Relaxed structures: Pt(111) on ZnWO4(010) (wolframite structure)

The metal film is strained to fit the substrate, and the learned potential PET-MAD placed it. DFT then relaxed the substrate's upper half and the film's two nearest planes, with the rest of the film rigid.

The substrate's slab alone (48 O, 12 W and 12 Zn atoms), relaxed in r2SCAN+rVV10:
72
Lattice="-4.9013 0 0 0.1142 -13.9706 0 0 0 30.0822" pbc="T T F"
O -2.002 -12.769 5.503
O -0.241 -10.504 5.5
O -2.04 -8.113 5.503
O -0.279 -5.847 5.5
O -2.078 -3.456 5.503
O -0.317 -1.19 5.5
Zn -3.553 -13.964 6.032
Zn -3.591 -9.308 6.032
Zn -3.629 -4.651 6.032
W -1.123 -11.633 6.558
W -1.161 -6.977 6.558
W -1.199 -2.32 6.558
O -4.516 -12.67 7.081
O -2.633 -10.606 7.081
O -4.554 -8.013 7.081
O -2.671 -5.949 7.081
O -4.592 -3.357 7.081
O -2.709 -1.292 7.081
O -2.045 -12.655 8.256
O -0.21 -10.627 8.253
O -2.083 -7.998 8.256
O -0.248 -5.97 8.253
O -2.121 -3.341 8.256
O -0.286 -1.313 8.253
W -3.578 -11.645 8.725
W -3.616 -6.988 8.725
W -3.654 -2.331 8.725
Zn -1.148 -9.316 9.477
Zn -1.187 -4.659 9.477
Zn -1.225 -0.002 9.477
O -4.322 -12.837 9.826
O -2.84 -10.447 9.826
O -4.36 -8.18 9.826
O -2.878 -5.79 9.826
O -4.398 -3.523 9.826
O -2.916 -1.134 9.826
O -1.871 -12.837 11.219
O -0.389 -10.447 11.219
O -1.909 -8.18 11.219
O -0.427 -5.79 11.219
O -1.947 -3.523 11.219
O -0.465 -1.134 11.219
Zn -3.599 -9.314 11.568
Zn -3.637 -4.657 11.568
Zn -3.675 -0.001 11.568
W -1.13 -11.642 12.32
W -1.168 -6.985 12.32
W -1.206 -2.328 12.32
O -4.498 -12.658 12.79
O -2.663 -10.629 12.789
O -4.536 -8.001 12.79
O -2.701 -5.973 12.789
O -4.574 -3.344 12.79
O -2.739 -1.316 12.789
O -2.073 -12.677 13.963
O -0.19 -10.613 13.963
O -2.111 -8.02 13.963
O -0.228 -5.957 13.963
O -2.149 -3.364 13.963
O -0.266 -1.3 13.963
W -3.583 -11.647 14.486
W -3.621 -6.99 14.486
W -3.659 -2.333 14.486
Zn -1.151 -9.318 15.011
Zn -1.19 -4.661 15.011
Zn -1.228 -0.004 15.011
O -4.463 -12.779 15.541
O -2.702 -10.513 15.54
O -4.501 -8.122 15.541
O -2.74 -5.856 15.54
O -4.539 -3.465 15.541
O -2.778 -1.2 15.54

The strained film alone (40 Pt atoms), relaxed in r2SCAN+rVV10:
40
Lattice="-4.9013 0 0 0.1142 -13.9706 0 0 0 30.0822" pbc="T T F"
Pt -3.099 -12.632 17.894
Pt -0.66 -11.235 17.894
Pt -3.122 -9.838 17.894
Pt -0.683 -8.441 17.894
Pt -3.145 -7.044 17.894
Pt -0.706 -5.647 17.894
Pt -3.168 -4.25 17.894
Pt -0.729 -2.852 17.894
Pt -3.191 -1.456 17.894
Pt -0.752 -0.058 17.894
Pt -4.722 -12.62 20.13
Pt -2.283 -11.223 20.13
Pt -4.745 -9.826 20.13
Pt -2.306 -8.429 20.13
Pt -4.768 -7.032 20.13
Pt -2.329 -5.635 20.13
Pt -4.791 -4.238 20.13
Pt -2.352 -2.841 20.13
Pt -4.814 -1.444 20.13
Pt -2.374 -0.047 20.13
Pt -1.445 -12.612 22.327
Pt -3.907 -11.215 22.327
Pt -1.468 -9.818 22.327
Pt -3.93 -8.421 22.327
Pt -1.491 -7.024 22.327
Pt -3.953 -5.627 22.327
Pt -1.514 -4.229 22.327
Pt -3.976 -2.832 22.327
Pt -1.536 -1.435 22.327
Pt -3.998 -0.038 22.327
Pt -3.079 -12.612 24.594
Pt -0.64 -11.215 24.594
Pt -3.102 -9.818 24.594
Pt -0.662 -8.421 24.594
Pt -3.124 -7.023 24.594
Pt -0.685 -5.627 24.594
Pt -3.147 -4.229 24.594
Pt -0.708 -2.832 24.594
Pt -3.17 -1.435 24.594
Pt -0.731 -0.038 24.594
